Relaxed structures from a DFT study of these cases:
- a 2-atom Bi cluster on bare monoclinic HfO2(-111)
- a single Bi adatom on bare monoclinic HfO2(-111)
- a 3-atom Bi cluster on bare monoclinic HfO2(-111)
- a 4-atom Bi cluster on bare monoclinic HfO2(-111)
- a 5-atom Bi cluster on bare monoclinic HfO2(-111)
- a 6-atom Bi cluster on bare monoclinic HfO2(-111)

They can include metastable forms and reference structures, such as a clean host or a free molecule. Learned potentials proposed many of the starting structures, and made any amorphous part.

A slab (Bi3Hf36O72, net moment 1 μB), relaxed in rev-vdW-DF2 with the first 36 atoms held:
111
Lattice="11.8704 0 0 -4.9449 11.0328 0 0 0 27.3" pbc="T T F"
O 7.924 3.174 2
O 2.319 6.852 2
O -3.286 10.529 2
O 10.59 0.416 2.448
O 4.985 4.093 2.448
O -0.62 7.771 2.448
O 4.385 0.5 2.553
O -1.22 4.177 2.553
O 5.045 7.855 2.553
O 8.164 0.628 2.949
Hf 9.442 2.306 2.904
O 2.559 4.306 2.949
Hf 3.837 5.984 2.904
O -3.046 7.983 2.949
Hf -1.768 9.662 2.904
O 1.771 1.988 3.136
O 8.036 5.665 3.136
O 2.431 9.343 3.136
Hf 3.79 2.556 3.16
Hf -1.815 6.234 3.16
Hf 4.451 9.911 3.16
Hf 6.25 0.095 3.445
Hf 0.579 0.316 3.425
Hf 0.645 3.772 3.445
Hf 6.844 3.994 3.425
Hf 6.91 7.45 3.445
Hf 1.239 7.671 3.425
O 5.826 2.098 3.943
O 0.221 5.776 3.943
O 6.486 9.454 3.943
O -0.571 2.208 4.154
O 5.695 5.886 4.154
O 0.09 9.564 4.154
O 8.513 3.06 4.492
O 2.908 6.738 4.492
O -2.697 10.416 4.492
O 3.731 2.905 5.142
O -1.874 6.562 5.145
O 4.394 10.262 5.146
O 6.639 0.18 5.511
O 1.036 3.862 5.512
O 7.302 7.532 5.51
O 6.491 3.944 5.748
O 0.226 0.264 5.754
O 0.884 7.614 5.75
Hf -0.121 5.692 6.048
Hf 6.139 9.383 6.044
Hf 5.482 2.028 6.066
O 4.21 0.423 6.21
O -1.4 4.103 6.22
O 4.867 7.784 6.195
Hf -0.278 2.25 6.301
Hf 5.974 5.922 6.294
Hf 0.379 9.6 6.292
Hf 8.527 3.501 6.516
Hf 2.923 7.217 6.51
Hf -2.678 10.888 6.52
O 9.654 1.665 6.606
O 4.041 5.357 6.614
O -1.572 9.019 6.583
Hf 8.36 0.085 6.786
Hf 2.781 3.744 6.786
Hf -2.833 7.437 6.761
O 1.758 1.838 7.081
O 8.023 5.497 7.085
O 2.42 9.198 7.066
O 7.224 1.917 7.307
O 1.612 5.593 7.32
O -4.001 9.263 7.31
O 4.483 2.86 7.669
O -1.085 6.553 7.68
O 5.169 10.215 7.684
O -0.244 2.755 8.326
O 6.027 6.458 8.324
O 0.378 10.039 8.319
O 3.236 7.266 8.639
O -2.378 10.903 8.642
O 8.837 3.571 8.68
O 8.02 0.011 8.892
O 2.447 3.685 8.913
O -3.18 7.344 8.859
Hf 7.727 5.403 9.286
Hf 1.414 1.772 9.392
Hf 1.996 5.695 9.377
Hf 2.056 9.159 9.395
Hf -3.603 9.343 9.374
Hf 7.611 2.016 9.462
O 6.428 3.831 9.473
O 0.223 0.099 9.654
Hf 4.454 3.21 9.712
Hf -1.143 6.906 9.661
O 0.879 7.477 9.681
Hf 5.134 10.571 9.658
O 5.661 1.458 9.768
Hf -1.173 3.459 9.946
O 0.096 5.159 9.928
Hf 5.018 7.165 9.882
Hf -0.546 10.83 9.915
O 6.377 8.801 9.962
O 9.575 1.547 10.21
O 3.86 5.367 10.29
O -1.754 8.938 10.295
O 3.245 1.63 10.391
O -2.349 5.375 10.374
O 3.927 9.017 10.379
O 0.35 2.584 10.846
O 0.989 9.976 10.837
O 6.611 6.215 10.861
Bi 7.599 2.654 12.697
Bi 6.866 5.539 12.977
Bi 4.785 3.417 13.071

A slab (Bi3Hf36O72, net moment 1 μB), relaxed in PBEsol with the first 36 atoms held:
111
Lattice="11.8704 0 0 -4.9449 11.0328 0 0 0 27.3" pbc="T T F"
O 7.924 3.174 2
O 2.319 6.852 2
O -3.286 10.529 2
O 10.59 0.416 2.448
O 4.985 4.093 2.448
O -0.62 7.771 2.448
O 4.385 0.5 2.553
O -1.22 4.177 2.553
O 5.045 7.855 2.553
O 8.164 0.628 2.949
Hf 9.442 2.306 2.904
O 2.559 4.306 2.949
Hf 3.837 5.984 2.904
O -3.046 7.983 2.949
Hf -1.768 9.662 2.904
O 1.771 1.988 3.136
O 8.036 5.665 3.136
O 2.431 9.343 3.136
Hf 3.79 2.556 3.16
Hf -1.815 6.234 3.16
Hf 4.451 9.911 3.16
Hf 6.25 0.095 3.445
Hf 0.579 0.316 3.425
Hf 0.645 3.772 3.445
Hf 6.844 3.994 3.425
Hf 6.91 7.45 3.445
Hf 1.239 7.671 3.425
O 5.826 2.098 3.943
O 0.221 5.776 3.943
O 6.486 9.454 3.943
O -0.571 2.208 4.154
O 5.695 5.886 4.154
O 0.09 9.564 4.154
O 8.513 3.06 4.492
O 2.908 6.738 4.492
O -2.697 10.416 4.492
O 3.734 2.898 5.124
O -1.867 6.569 5.132
O 4.394 10.257 5.132
O 6.633 0.168 5.498
O 1.029 3.862 5.494
O 7.298 7.538 5.497
O 0.228 0.262 5.729
O 6.493 3.945 5.73
O 0.896 7.622 5.729
Hf 5.488 2.023 6.04
Hf -0.124 5.692 6.027
Hf 6.138 9.379 6.027
O 4.214 0.421 6.201
O -1.397 4.107 6.198
O 4.868 7.786 6.168
Hf -0.279 2.25 6.273
Hf 5.985 5.921 6.273
Hf 0.37 9.599 6.269
Hf 8.524 3.521 6.509
Hf 2.936 7.207 6.478
Hf -2.68 10.891 6.491
O 9.658 1.673 6.581
O 4.044 5.359 6.594
O -1.573 9.027 6.563
Hf 2.775 3.751 6.745
Hf -2.836 7.438 6.742
Hf 8.372 0.108 6.751
O 1.754 1.837 7.042
O 8.031 5.511 7.046
O 2.424 9.193 7.056
O 7.232 1.917 7.255
O 1.62 5.6 7.275
O -3.99 9.274 7.28
O 4.473 2.865 7.616
O -1.074 6.576 7.64
O 5.165 10.228 7.641
O -0.239 2.769 8.274
O 6.039 6.491 8.259
O 0.393 10.02 8.3
O 8.842 3.557 8.645
O 3.212 7.278 8.605
O -2.36 10.911 8.607
O 8.022 0.006 8.843
O 2.432 3.689 8.844
O -3.163 7.362 8.83
Hf 2.139 9.094 9.24
Hf 1.401 1.796 9.337
O 6.425 3.821 9.342
Hf 7.691 5.445 9.302
Hf 2.007 5.695 9.323
Hf -3.597 9.352 9.332
Hf 7.637 2.012 9.407
O 0.233 0.111 9.57
Hf 4.451 3.233 9.617
Hf -1.131 6.904 9.609
Hf 5.14 10.585 9.607
O 5.66 1.44 9.675
O 0.901 7.492 9.687
O 0.105 5.168 9.848
Hf -0.586 10.867 9.816
Hf -1.183 3.476 9.873
Hf 5.104 7.143 9.87
O 6.385 8.837 9.919
O 9.582 1.552 10.146
O 3.869 5.321 10.193
O -1.723 8.971 10.23
O 3.258 1.656 10.301
O -2.319 5.376 10.296
O 3.928 9.031 10.306
O 0.339 2.599 10.77
O 6.591 6.211 10.754
O 1.034 9.989 10.781
Bi 6.566 3.008 12.234
Bi 1.046 9.468 12.888
Bi 6.409 0.888 14.182

A slab (Bi3Hf36O72, net moment 1 μB), relaxed in rev-vdW-DF2 with the first 36 atoms held:
111
Lattice="11.8704 0 0 -4.9449 11.0328 0 0 0 27.3" pbc="T T F"
O 7.924 3.174 2
O 2.319 6.852 2
O -3.286 10.529 2
O 10.59 0.416 2.448
O 4.985 4.093 2.448
O -0.62 7.771 2.448
O 4.385 0.5 2.553
O -1.22 4.177 2.553
O 5.045 7.855 2.553
O 8.164 0.628 2.949
Hf 9.442 2.306 2.904
O 2.559 4.306 2.949
Hf 3.837 5.984 2.904
O -3.046 7.983 2.949
Hf -1.768 9.662 2.904
O 1.771 1.988 3.136
O 8.036 5.665 3.136
O 2.431 9.343 3.136
Hf 3.79 2.556 3.16
Hf -1.815 6.234 3.16
Hf 4.451 9.911 3.16
Hf 6.25 0.095 3.445
Hf 0.579 0.316 3.425
Hf 0.645 3.772 3.445
Hf 6.844 3.994 3.425
Hf 6.91 7.45 3.445
Hf 1.239 7.671 3.425
O 5.826 2.098 3.943
O 0.221 5.776 3.943
O 6.486 9.454 3.943
O -0.571 2.208 4.154
O 5.695 5.886 4.154
O 0.09 9.564 4.154
O 8.513 3.06 4.492
O 2.908 6.738 4.492
O -2.697 10.416 4.492
O 3.73 2.902 5.139
O -1.87 6.57 5.147
O 4.392 10.261 5.147
O 6.639 0.17 5.512
O 1.034 3.863 5.509
O 7.304 7.54 5.511
O 0.891 7.619 5.749
O 0.224 0.26 5.751
O 6.489 3.943 5.751
Hf -0.124 5.695 6.049
Hf 6.138 9.383 6.049
Hf 5.488 2.026 6.062
O 4.212 0.42 6.22
O -1.399 4.107 6.22
O 4.865 7.785 6.184
Hf -0.279 2.251 6.3
Hf 5.985 5.923 6.299
Hf 0.37 9.599 6.291
Hf 8.521 3.516 6.531
Hf 2.933 7.202 6.499
Hf -2.683 10.885 6.512
O 9.657 1.667 6.604
O 4.043 5.354 6.617
O -1.574 9.022 6.581
Hf 8.37 0.099 6.781
Hf 2.773 3.743 6.774
Hf -2.837 7.43 6.771
O 1.755 1.833 7.071
O 8.031 5.509 7.075
O 2.423 9.191 7.083
O 7.225 1.912 7.295
O 1.612 5.595 7.316
O -3.999 9.268 7.321
O 4.471 2.849 7.659
O -1.068 6.571 7.686
O 5.165 10.213 7.688
O -0.246 2.758 8.322
O 6.032 6.492 8.304
O 0.381 10.001 8.339
O 3.214 7.275 8.641
O -2.356 10.906 8.642
O 8.847 3.554 8.684
O 8.019 0.002 8.89
O 2.432 3.682 8.891
O -3.164 7.356 8.876
Hf 2.133 9.092 9.291
Hf 1.4 1.793 9.396
O 6.418 3.82 9.388
Hf 7.687 5.444 9.354
Hf 2.003 5.69 9.377
Hf -3.602 9.347 9.387
Hf 7.631 2.01 9.463
O 0.228 0.109 9.623
O 5.656 1.431 9.73
Hf 4.447 3.224 9.675
Hf -1.135 6.897 9.67
Hf 5.134 10.577 9.668
O 0.899 7.488 9.752
Hf -1.192 3.466 9.939
O 0.101 5.157 9.897
Hf 5.093 7.135 9.935
Hf -0.59 10.854 9.875
O 6.381 8.828 9.982
O 9.574 1.547 10.223
O 3.86 5.316 10.272
O -1.731 8.968 10.305
O 3.252 1.643 10.383
O -2.33 5.367 10.376
O 3.914 9.022 10.382
O 0.344 2.596 10.843
O 6.591 6.2 10.822
O 1.039 9.985 10.85
Bi 6.585 3.003 12.342
Bi 1.058 9.395 12.967
Bi 6.439 0.834 14.279

A slab (Bi4Hf36O72), relaxed in r2SCAN+rVV10 with the first 36 atoms held:
112
Lattice="11.8704 0 0 -4.9449 11.0328 0 0 0 27.3" pbc="T T F"
O 7.924 3.174 2
O 2.319 6.852 2
O -3.286 10.529 2
O 10.59 0.416 2.448
O 4.985 4.093 2.448
O -0.62 7.771 2.448
O 4.385 0.5 2.553
O -1.22 4.177 2.553
O 5.045 7.855 2.553
O 8.164 0.628 2.949
Hf 9.442 2.306 2.904
O 2.559 4.306 2.949
Hf 3.837 5.984 2.904
O -3.046 7.983 2.949
Hf -1.768 9.662 2.904
O 1.771 1.988 3.136
O 8.036 5.665 3.136
O 2.431 9.343 3.136
Hf 3.79 2.556 3.16
Hf -1.815 6.234 3.16
Hf 4.451 9.911 3.16
Hf 6.25 0.095 3.445
Hf 0.579 0.316 3.425
Hf 0.645 3.772 3.445
Hf 6.844 3.994 3.425
Hf 6.91 7.45 3.445
Hf 1.239 7.671 3.425
O 5.826 2.098 3.943
O 0.221 5.776 3.943
O 6.486 9.454 3.943
O -0.571 2.208 4.154
O 5.695 5.886 4.154
O 0.09 9.564 4.154
O 8.513 3.06 4.492
O 2.908 6.738 4.492
O -2.697 10.416 4.492
O 3.735 2.88 5.134
O -1.874 6.573 5.131
O 4.391 10.255 5.128
O 6.639 0.187 5.502
O 1.033 3.847 5.497
O 7.295 7.522 5.504
O 0.231 0.275 5.73
O 6.499 3.942 5.728
O 0.887 7.62 5.739
Hf 5.49 2.018 6.034
Hf -0.12 5.703 6.024
Hf 6.142 9.392 6.057
O 4.213 0.434 6.204
O -1.389 4.106 6.192
O 4.883 7.776 6.222
Hf -0.291 2.241 6.28
Hf 5.975 5.917 6.272
Hf 0.379 9.609 6.285
Hf 8.539 3.539 6.484
O 4.026 5.343 6.54
Hf 2.93 7.213 6.492
Hf -2.675 10.871 6.494
O 9.642 1.691 6.594
O -1.558 9.026 6.573
Hf 2.773 3.759 6.735
Hf 8.391 0.07 6.765
Hf -2.845 7.451 6.751
O 1.758 1.828 7.068
O 8.021 5.516 7.066
O 2.419 9.195 7.054
O 7.225 1.934 7.292
O 1.607 5.585 7.274
O -3.968 9.286 7.258
O 4.536 2.911 7.644
O -1.102 6.539 7.633
O 5.144 10.242 7.621
O -0.237 2.758 8.306
O 5.972 6.284 8.31
O 0.412 10.114 8.284
O 8.823 3.611 8.617
O 3.229 7.197 8.58
O -2.376 10.945 8.642
O 2.434 3.675 8.826
O -3.212 7.35 8.84
O 8.054 0.022 8.879
Hf 1.457 1.723 9.274
Hf 7.597 2.026 9.342
Hf 7.702 5.468 9.312
Hf 2.007 5.659 9.331
Hf 2.036 9.142 9.328
O 0.165 0.137 9.442
Hf -3.582 9.378 9.399
Hf 4.478 3.252 9.614
Hf -1.112 6.876 9.588
O 0.904 7.437 9.609
O 6.316 8.805 9.63
O 6.509 3.833 9.732
Hf 5.114 10.571 9.688
O 5.694 1.499 9.843
Hf -1.24 3.475 9.849
Hf 5.017 7.181 9.814
O 0.12 5.097 9.899
Hf -0.537 10.836 9.915
O -1.555 8.844 9.986
O 9.454 1.704 10.241
O 3.874 5.294 10.246
O 3.275 1.75 10.309
O -2.341 5.344 10.332
O 3.891 8.952 10.254
O 0.295 2.482 10.843
O 6.652 6.457 10.838
O 1.006 9.966 10.779
Bi -2.718 10.263 12.376
Bi 7.244 7.933 12.649
Bi 5.28 10.262 12.847
Bi 0.336 1.467 12.856

A slab (Bi4Hf36O72), relaxed in r2SCAN+rVV10 with the first 36 atoms held:
112
Lattice="11.8704 0 0 -4.9449 11.0328 0 0 0 27.3" pbc="T T F"
O 7.924 3.174 2
O 2.319 6.852 2
O -3.286 10.529 2
O 10.59 0.416 2.448
O 4.985 4.093 2.448
O -0.62 7.771 2.448
O 4.385 0.5 2.553
O -1.22 4.177 2.553
O 5.045 7.855 2.553
O 8.164 0.628 2.949
Hf 9.442 2.306 2.904
O 2.559 4.306 2.949
Hf 3.837 5.984 2.904
O -3.046 7.983 2.949
Hf -1.768 9.662 2.904
O 1.771 1.988 3.136
O 8.036 5.665 3.136
O 2.431 9.343 3.136
Hf 3.79 2.556 3.16
Hf -1.815 6.234 3.16
Hf 4.451 9.911 3.16
Hf 6.25 0.095 3.445
Hf 0.579 0.316 3.425
Hf 0.645 3.772 3.445
Hf 6.844 3.994 3.425
Hf 6.91 7.45 3.445
Hf 1.239 7.671 3.425
O 5.826 2.098 3.943
O 0.221 5.776 3.943
O 6.486 9.454 3.943
O -0.571 2.208 4.154
O 5.695 5.886 4.154
O 0.09 9.564 4.154
O 8.513 3.06 4.492
O 2.908 6.738 4.492
O -2.697 10.416 4.492
O 3.737 2.891 5.13
O -1.87 6.577 5.133
O 4.397 10.247 5.128
O 6.635 0.181 5.495
O 1.032 3.859 5.495
O 7.301 7.534 5.5
O 0.225 0.26 5.739
O 6.493 3.939 5.734
O 0.884 7.618 5.737
Hf 5.485 2.022 6.032
Hf -0.123 5.704 6.031
Hf 6.152 9.377 6.036
O 4.211 0.43 6.204
O -1.392 4.106 6.189
O 4.88 7.781 6.203
Hf -0.288 2.24 6.272
Hf 5.98 5.916 6.273
Hf 0.374 9.599 6.282
Hf 8.54 3.536 6.496
Hf 2.934 7.215 6.496
Hf -2.675 10.883 6.506
O 9.643 1.672 6.58
O 4.034 5.348 6.565
O -1.565 9.028 6.582
Hf 8.369 0.075 6.737
Hf 2.768 3.759 6.736
Hf -2.84 7.438 6.76
O 1.761 1.838 7.037
O 8.027 5.515 7.047
O 2.424 9.191 7.038
O 7.22 1.921 7.279
O 1.614 5.601 7.277
O -3.986 9.276 7.29
O 4.522 2.895 7.64
O -1.097 6.551 7.646
O 5.157 10.234 7.625
O -0.255 2.736 8.279
O 5.989 6.348 8.29
O 0.427 10.101 8.284
O 8.825 3.569 8.618
O 3.227 7.242 8.616
O -2.396 10.946 8.644
O 8.037 0 8.832
O 2.429 3.682 8.821
O -3.203 7.346 8.851
Hf 1.415 1.781 9.313
Hf 7.611 2.005 9.33
Hf 7.683 5.447 9.333
Hf 2.005 5.679 9.33
Hf 2.068 9.135 9.344
Hf -3.593 9.365 9.376
O 0.185 0.121 9.559
Hf 4.47 3.231 9.609
Hf -1.134 6.887 9.616
O 0.893 7.458 9.647
Hf 5.114 10.567 9.593
O 6.493 3.79 9.665
O 5.7 1.477 9.829
O 0.102 5.133 9.85
O 6.328 8.813 9.758
Hf -1.184 3.459 9.879
Hf 5.066 7.149 9.858
Hf -0.527 10.835 9.884
O -1.614 8.92 10.033
O 9.474 1.604 10.225
O 3.867 5.279 10.23
O 3.274 1.717 10.314
O -2.344 5.341 10.335
O 3.922 9.03 10.335
O 0.33 2.562 10.777
O 6.606 6.299 10.788
O 1.006 9.957 10.787
Bi 8.293 7.84 12.671
Bi -3.179 10.863 12.659
Bi -0.87 9.055 13.297
Bi -3.129 9.343 15.226

A slab (Bi4Hf36O72), relaxed in r2SCAN+rVV10 with the first 36 atoms held:
112
Lattice="11.8704 0 0 -4.9449 11.0328 0 0 0 27.3" pbc="T T F"
O 7.924 3.174 2
O 2.319 6.852 2
O -3.286 10.529 2
O 10.59 0.416 2.448
O 4.985 4.093 2.448
O -0.62 7.771 2.448
O 4.385 0.5 2.553
O -1.22 4.177 2.553
O 5.045 7.855 2.553
O 8.164 0.628 2.949
Hf 9.442 2.306 2.904
O 2.559 4.306 2.949
Hf 3.837 5.984 2.904
O -3.046 7.983 2.949
Hf -1.768 9.662 2.904
O 1.771 1.988 3.136
O 8.036 5.665 3.136
O 2.431 9.343 3.136
Hf 3.79 2.556 3.16
Hf -1.815 6.234 3.16
Hf 4.451 9.911 3.16
Hf 6.25 0.095 3.445
Hf 0.579 0.316 3.425
Hf 0.645 3.772 3.445
Hf 6.844 3.994 3.425
Hf 6.91 7.45 3.445
Hf 1.239 7.671 3.425
O 5.826 2.098 3.943
O 0.221 5.776 3.943
O 6.486 9.454 3.943
O -0.571 2.208 4.154
O 5.695 5.886 4.154
O 0.09 9.564 4.154
O 8.513 3.06 4.492
O 2.908 6.738 4.492
O -2.697 10.416 4.492
O 3.733 2.901 5.13
O -1.869 6.581 5.132
O 4.394 10.236 5.131
O 6.639 0.17 5.496
O 1.032 3.858 5.501
O 7.301 7.538 5.501
O 0.224 0.261 5.729
O 6.491 3.946 5.737
O 0.889 7.625 5.732
Hf 5.481 2.027 6.024
Hf 6.149 9.371 6.032
Hf -0.122 5.71 6.055
O 4.213 0.429 6.187
O -1.39 4.103 6.196
O 4.87 7.784 6.204
Hf -0.285 2.242 6.267
Hf 5.984 5.929 6.286
Hf 0.368 9.596 6.277
Hf 8.537 3.54 6.494
Hf 2.93 7.188 6.496
Hf -2.677 10.901 6.487
O 9.637 1.668 6.557
O 4.045 5.349 6.58
O -1.564 9.04 6.593
Hf 8.377 0.087 6.729
Hf 2.755 3.768 6.755
Hf -2.818 7.425 6.765
O 1.758 1.846 7.037
O 8.029 5.521 7.054
O 2.422 9.178 7.066
O 7.211 1.915 7.269
O 1.626 5.608 7.287
O -3.987 9.28 7.287
O 4.503 2.867 7.635
O -1.111 6.552 7.64
O 5.183 10.25 7.637
O -0.28 2.676 8.282
O 6.016 6.421 8.292
O 0.426 10.109 8.299
O 8.827 3.537 8.592
O -2.378 10.955 8.6
O 3.232 7.264 8.651
O 8.028 0 8.815
O 2.399 3.681 8.843
O -3.155 7.372 8.88
Hf 1.401 1.811 9.347
Hf 7.606 1.99 9.322
Hf 7.664 5.455 9.335
Hf 2.121 9.082 9.26
Hf -3.611 9.38 9.332
Hf 2.024 5.699 9.411
O 0.833 7.498 9.488
Hf 4.481 3.206 9.594
O 6.498 3.769 9.612
Hf 5.131 10.608 9.601
O 0.229 0.133 9.653
O 0.076 5.135 9.74
Hf -1.148 6.887 9.692
Hf -1.222 3.475 9.84
Hf -0.597 10.85 9.822
O 5.716 1.434 9.878
Hf 5.091 7.161 9.915
O 6.357 8.848 9.855
O 4.008 5.179 10.066
O 9.469 1.603 10.229
O -1.75 9.073 10.231
O 3.265 1.667 10.324
O -2.357 5.288 10.294
O 3.929 9.112 10.307
O 0.33 2.658 10.789
O 6.621 6.281 10.782
O 0.976 9.898 10.827
Bi 2.972 6.819 12.455
Bi -1.149 7.048 12.903
Bi 1.061 9.082 12.862
Bi 0.846 4.922 12.965

A slab (Bi4Hf36O72), relaxed in r2SCAN+rVV10 with the first 36 atoms held:
112
Lattice="11.8704 0 0 -4.9449 11.0328 0 0 0 27.3" pbc="T T F"
O 7.924 3.174 2
O 2.319 6.852 2
O -3.286 10.529 2
O 10.59 0.416 2.448
O 4.985 4.093 2.448
O -0.62 7.771 2.448
O 4.385 0.5 2.553
O -1.22 4.177 2.553
O 5.045 7.855 2.553
O 8.164 0.628 2.949
Hf 9.442 2.306 2.904
O 2.559 4.306 2.949
Hf 3.837 5.984 2.904
O -3.046 7.983 2.949
Hf -1.768 9.662 2.904
O 1.771 1.988 3.136
O 8.036 5.665 3.136
O 2.431 9.343 3.136
Hf 3.79 2.556 3.16
Hf -1.815 6.234 3.16
Hf 4.451 9.911 3.16
Hf 6.25 0.095 3.445
Hf 0.579 0.316 3.425
Hf 0.645 3.772 3.445
Hf 6.844 3.994 3.425
Hf 6.91 7.45 3.445
Hf 1.239 7.671 3.425
O 5.826 2.098 3.943
O 0.221 5.776 3.943
O 6.486 9.454 3.943
O -0.571 2.208 4.154
O 5.695 5.886 4.154
O 0.09 9.564 4.154
O 8.513 3.06 4.492
O 2.908 6.738 4.492
O -2.697 10.416 4.492
O 3.734 2.901 5.13
O -1.87 6.582 5.13
O 4.394 10.237 5.13
O 6.638 0.169 5.496
O 1.031 3.857 5.501
O 7.3 7.539 5.501
O 0.226 0.261 5.729
O 6.493 3.946 5.738
O 0.891 7.626 5.73
Hf 5.483 2.027 6.025
Hf 6.15 9.371 6.032
Hf -0.121 5.71 6.054
O 4.215 0.429 6.188
O -1.388 4.103 6.199
O 4.871 7.786 6.203
Hf -0.286 2.24 6.267
Hf 5.984 5.927 6.285
Hf 0.368 9.595 6.275
Hf 8.539 3.541 6.495
Hf 2.932 7.191 6.495
Hf -2.675 10.903 6.487
O 9.637 1.667 6.553
O 4.047 5.348 6.581
O -1.563 9.04 6.594
Hf 8.377 0.086 6.729
Hf 2.756 3.768 6.753
Hf -2.818 7.426 6.763
O 1.758 1.844 7.04
O 8.029 5.52 7.056
O 2.42 9.178 7.066
O 7.213 1.912 7.268
O 1.63 5.61 7.28
O -3.985 9.282 7.287
O 4.504 2.866 7.634
O -1.11 6.556 7.635
O 5.184 10.251 7.638
O -0.28 2.667 8.284
O 6.019 6.427 8.288
O 0.427 10.113 8.301
O 8.83 3.533 8.589
O 3.234 7.265 8.65
O -2.379 10.958 8.603
O 8.029 0 8.815
O 2.398 3.681 8.839
O -3.151 7.375 8.879
Hf 1.404 1.812 9.348
Hf 7.608 1.988 9.322
Hf 7.664 5.456 9.334
Hf 2.122 9.083 9.263
Hf -3.608 9.382 9.332
Hf 2.025 5.697 9.405
O 0.834 7.499 9.485
Hf 4.485 3.208 9.593
O 6.502 3.769 9.608
Hf 5.134 10.609 9.602
O 0.231 0.136 9.66
O 0.072 5.136 9.718
Hf -1.147 6.889 9.686
Hf -1.22 3.48 9.836
Hf -0.593 10.85 9.824
O 5.719 1.433 9.887
Hf 5.093 7.165 9.911
O 6.357 8.848 9.853
O 4.01 5.174 10.062
O 9.469 1.602 10.23
O -1.75 9.073 10.234
O 3.267 1.67 10.322
O -2.358 5.288 10.289
O 3.931 9.111 10.306
O 0.336 2.671 10.795
O 6.622 6.282 10.78
O 0.974 9.89 10.832
Bi 2.974 6.801 12.438
Bi -1.139 6.984 12.897
Bi 1.047 9.044 12.857
Bi 0.878 4.866 12.96

A slab (Bi4Hf36O72), relaxed in r2SCAN+rVV10 with the first 36 atoms held:
112
Lattice="11.8704 0 0 -4.9449 11.0328 0 0 0 27.3" pbc="T T F"
O 7.924 3.174 2
O 2.319 6.852 2
O -3.286 10.529 2
O 10.59 0.416 2.448
O 4.985 4.093 2.448
O -0.62 7.771 2.448
O 4.385 0.5 2.553
O -1.22 4.177 2.553
O 5.045 7.855 2.553
O 8.164 0.628 2.949
Hf 9.442 2.306 2.904
O 2.559 4.306 2.949
Hf 3.837 5.984 2.904
O -3.046 7.983 2.949
Hf -1.768 9.662 2.904
O 1.771 1.988 3.136
O 8.036 5.665 3.136
O 2.431 9.343 3.136
Hf 3.79 2.556 3.16
Hf -1.815 6.234 3.16
Hf 4.451 9.911 3.16
Hf 6.25 0.095 3.445
Hf 0.579 0.316 3.425
Hf 0.645 3.772 3.445
Hf 6.844 3.994 3.425
Hf 6.91 7.45 3.445
Hf 1.239 7.671 3.425
O 5.826 2.098 3.943
O 0.221 5.776 3.943
O 6.486 9.454 3.943
O -0.571 2.208 4.154
O 5.695 5.886 4.154
O 0.09 9.564 4.154
O 8.513 3.06 4.492
O 2.908 6.738 4.492
O -2.697 10.416 4.492
O 3.738 2.893 5.128
O -1.867 6.571 5.129
O 4.395 10.255 5.134
O 6.641 0.179 5.502
O 1.029 3.859 5.496
O 7.297 7.538 5.496
O 0.225 0.265 5.736
O 6.492 3.939 5.736
O 0.889 7.618 5.733
Hf 5.492 2.022 6.036
Hf -0.12 5.699 6.032
Hf 6.142 9.382 6.031
O 4.219 0.427 6.2
O -1.395 4.109 6.199
O 4.873 7.785 6.186
Hf -0.287 2.244 6.281
Hf 5.977 5.918 6.272
Hf 0.374 9.593 6.272
Hf 8.536 3.532 6.505
Hf 2.936 7.216 6.497
Hf -2.671 10.895 6.497
O 9.646 1.673 6.588
O 4.039 5.35 6.58
O -1.569 9.027 6.57
Hf 2.765 3.755 6.736
Hf -2.837 7.438 6.734
Hf 8.371 0.085 6.758
O 1.763 1.836 7.04
O 8.026 5.516 7.035
O 2.422 9.193 7.049
O 7.226 1.922 7.291
O 1.616 5.599 7.277
O -3.99 9.279 7.275
O 4.498 2.879 7.626
O -1.084 6.569 7.64
O 5.169 10.229 7.647
O -0.231 2.759 8.28
O 6.014 6.423 8.277
O 0.386 10.037 8.287
O 8.816 3.595 8.642
O 3.221 7.248 8.618
O -2.376 10.923 8.616
O 2.434 3.682 8.831
O -3.175 7.363 8.819
O 3.064 11.026 8.851
Hf 1.413 1.782 9.339
Hf 7.683 5.462 9.314
Hf 2.006 5.683 9.329
Hf 2.082 9.127 9.328
Hf -3.6 9.357 9.328
Hf 7.618 2.012 9.372
O 0.232 0.107 9.628
Hf 4.456 3.218 9.594
O 6.452 3.802 9.551
Hf -1.135 6.914 9.608
Hf 5.133 10.569 9.616
O 0.886 7.473 9.651
O 5.67 1.464 9.759
O 0.099 5.161 9.842
Hf -1.184 3.486 9.879
Hf 5.083 7.139 9.878
O 6.37 8.815 9.855
Hf -0.535 10.831 9.856
O 9.6 1.568 10.023
O 3.868 5.284 10.227
O -1.737 8.957 10.227
O 3.262 1.679 10.331
O -2.331 5.397 10.314
O 3.921 9.018 10.331
O 0.347 2.602 10.783
O 6.599 6.245 10.776
O 1.002 9.975 10.787
Bi 7.622 0.477 12.66
Bi 8.024 3.5 12.667
Bi 10.341 1.686 13.244
Bi 8.121 1.958 15.218
